Relaxed surfaces of SbP6 (C2/m)

Miller indices refer to the conventional cell with roughly a = 12.8 Å, b = 6.5 Å, c = 30.8 Å, beta = 110.1°. A slab's termination, or an adsorbate's site, needn't be the most stable one. Unless it was free, the lattice is the bulk crystal's, which may come from another functional.

A (22-1) slab (192 P and 32 Sb atoms), relaxed in r2SCAN+rVV10 with the first 78 atoms held:
224
Lattice="7.187 0 0 0.1294 58.0419 0 0 0 25.9033" pbc="T T F"
P 0.098 14.785 10.982
P 3.756 43.806 10.981
Sb 2.962 32.112 11.079
P 7.198 10.485 11.212
P 3.667 39.506 11.216
P 2.973 3.987 11.311
Sb 6.507 0.086 11.375
P 3.815 9.648 11.377
P 6.739 33.035 11.364
P 0.277 38.666 11.372
Sb 6.288 3.116 11.475
Sb 3.069 26.092 11.523
P 5.542 19.56 11.621
Sb 2.851 29.123 11.623
P 2.023 48.584 11.625
P 2.748 54.215 11.633
P 6.384 25.222 11.687
P 2.16 18.723 11.785
P 5.82 47.744 11.782
Sb 6.525 55.139 11.918
P 2.073 14.424 12.016
P 5.731 43.445 12.016
P 5.089 7.938 12.139
P 1.541 36.944 12.13
P 5.867 13.586 12.173
P 2.34 42.608 12.173
P 1.663 7.111 12.273
P 5.317 36.132 12.281
P 0.457 23.49 12.443
P 5.159 31.912 12.422
P 4.06 52.521 12.414
P 1.464 2.895 12.494
P 4.236 22.65 12.579
P 0.697 51.672 12.6
P 4.135 18.36 12.821
P 0.609 47.381 12.816
P 7.129 11.867 12.93
P 3.604 40.891 12.931
Sb 2.106 0.188 12.952
P 0.737 17.526 12.972
Sb 5.764 29.208 12.952
P 4.399 46.55 12.973
P 3.732 11.036 13.087
P 0.206 40.057 13.082
P 3.644 6.745 13.303
P 0.105 35.767 13.324
P 2.877 55.522 13.41
P 0.281 5.896 13.489
P 6.369 26.505 13.481
P 3.884 34.927 13.46
P 6.211 22.285 13.622
P 2.678 51.306 13.63
P 2.001 15.809 13.73
P 5.661 44.831 13.73
P 2.8 21.473 13.773
P 6.439 50.478 13.764
P 5.797 14.972 13.887
P 2.268 43.993 13.887
Sb 5.003 3.278 13.985
P 5.708 10.673 14.122
P 2.181 39.694 14.118
P 5.144 33.195 14.216
P 1.593 4.202 14.27
P 2.318 9.833 14.278
Sb 1.49 29.294 14.281
P 5.986 38.857 14.282
Sb 1.272 32.325 14.38
Sb 5.24 55.301 14.429
Sb 4.892 0.289 14.528
P 4.064 19.751 14.531
P 4.789 25.382 14.539
P 0.526 48.769 14.527
P 1.368 54.43 14.593
P 0.674 18.911 14.687
P 4.33 47.932 14.691
Sb 1.379 26.305 14.824
P 0.585 14.611 14.922
P 4.243 43.632 14.922
P 7.18 10.483 7.102
P 3.511 39.865 7.093
P 4.651 17.542 7.327
P 2.273 35.204 7.283
P 1.098 46.601 7.316
P 5.913 6.19 7.411
P 2.017 26.302 7.445
P 1.012 21.674 7.547
P 4.657 50.744 7.522
Sb 5.162 57.569 7.545
P 3.686 5.592 7.599
P 5.027 15.365 7.64
P 5.796 55.101 7.61
P 1.511 44.431 7.658
P 1.779 13.664 7.845
P 0.315 34.265 7.778
P 6.163 20.967 7.941
P 5.423 42.717 7.857
P 2.608 50.053 7.901
P 4.252 3.459 8.009
P 5.459 40.399 8.048
P 1.812 11.266 8.068
P 6.531 18.655 8.209
Sb 5.237 28.784 8.212
P 1.966 39.045 8.214
P 2.971 47.72 8.179
P 5.618 9.615 8.321
P 0.589 25.211 8.543
P 1.18 32.352 8.489
Sb 6.701 4.002 8.597
Sb 4.356 31.575 8.637
P 4.18 54.09 8.68
Sb 4.078 26.207 8.847
Sb 0.71 57.901 8.782
P 2.926 36.303 8.926
P 6.503 7.588 9.024
P 3.674 14.354 8.969
P 3.592 18.557 8.989
P 0.191 43.361 8.983
P 7.233 47.598 8.993
P 1.6 23.03 9.1
P 5.291 52.094 9.109
Sb 0.637 55.03 9.172
P 0.181 13.341 9.336
P 6.935 35.767 9.339
P 3.275 6.838 9.376
P 3.825 42.355 9.357
P 2.878 2.681 9.484
P 2.198 51.343 9.649
P 5.716 22.312 9.659
P 6.737 31.637 9.68
P 5.46 18.056 10.031
P 1.928 47.102 10.011
Sb 3.688 0.055 10.075
P 5.28 10.828 10.133
P 2.101 17.315 10.052
P 5.756 46.333 10.051
P 1.451 11.766 10.185
P 1.754 39.929 10.199
P 5.125 40.801 10.199
Sb 7.158 28.991 10.346
P 1.772 5.7 10.545
P 5.189 6.572 10.455
P 0.722 26.223 10.487
P 1.604 35.511 10.47
P 4.324 55.259 10.537
P 5.436 34.68 10.571
P 3.409 15.617 10.735
P 0.468 22.074 10.723
P 7.07 44.644 10.732
P 4.152 51.107 10.7
P 4.243 21.22 10.873
P 0.734 50.259 10.877
P 3.614 8.164 15.024
P 7.259 37.179 15.039
P 0.898 42.727 15.123
P 0.192 7.328 15.185
P 4.459 13.77 15.172
P 3.831 36.302 15.211
P 6.075 23.733 15.331
P 6.422 51.977 15.348
P 2.618 52.75 15.328
P 0.04 3.133 15.357
P 2.708 22.888 15.445
P 3.584 32.225 15.426
Sb 0.801 0.193 15.652
P 6.405 17.617 15.706
P 2.585 18.493 15.707
Sb 4.105 29.58 15.769
P 2.229 41.059 15.849
P 2.915 46.71 15.849
P 6.245 47.684 15.806
P 2.411 11.315 15.889
P 5.771 12.08 15.855
P 6.051 40.32 15.908
P 2.139 7.08 16.244
P 4.742 26.803 16.233
P 5.795 36.058 16.246
P 1.658 55.732 16.35
P 0.517 16.062 16.545
P 1.092 51.666 16.513
P 4.574 22.641 16.561
P 4.096 45.022 16.634
Sb 3.711 3.56 16.798
P 6.221 6.338 16.761
P 2.682 35.314 16.8
P 5.041 51.091 16.783
P 4.292 10.819 16.912
P 4.158 15.054 16.922
Sb 7.253 32.189 16.922
P 0.744 39.792 16.911
Sb 3.419 0.728 16.99
P 1.404 22.041 16.979
P 0.89 43.634 17.123
P 0.051 4.273 17.224
Sb 7.158 26.691 17.252
P 3.769 33.336 17.314
Sb 4.896 54.798 17.391
P 3.158 26.041 17.459
P 6.015 49.135 17.475
P 1.36 10.707 17.718
P 2.361 19.4 17.682
P 4.987 39.641 17.708
P 2.611 47.602 17.844
P 6.071 18.024 17.856
P 0.247 55.151 17.887
P 1.712 8.374 17.987
P 6.107 15.706 18.047
P 5.375 37.33 18.007
P 5.709 2.968 18.097
P 3.98 24.104 18.148
Sb 0.073 29.486 18.075
P 2.652 44.263 18.103
P 6.848 7.686 18.349
P 2.844 13.992 18.259
P 0.682 52.973 18.251
Sb 2.906 29.861 18.447
P 2.175 32.343 18.419
P 3.321 36.662 18.388
P 5.626 52.488 18.4
P 6.66 42.919 18.504
P 4.106 48.811 18.541
P 3.238 11.82 18.584
P 2.037 23.147 18.633
P 6.862 40.714 18.618
P 0.831 18.553 18.812
